Relaxed crystal structures

Hg2GeTe4 (I-4), relaxed in r2SCAN+D4:
{"group": "I-4", "cell": {"a": 6.145, "c": 12.205}, "sites": [["Hg", "2a", 0, 0, 0], ["Hg", "2c", 0, 0.5, 0.25], ["Ge", "2b", 0, 0, 0.5], ["Te", "8g", 0.1994, 0.2639, 0.6339]]}
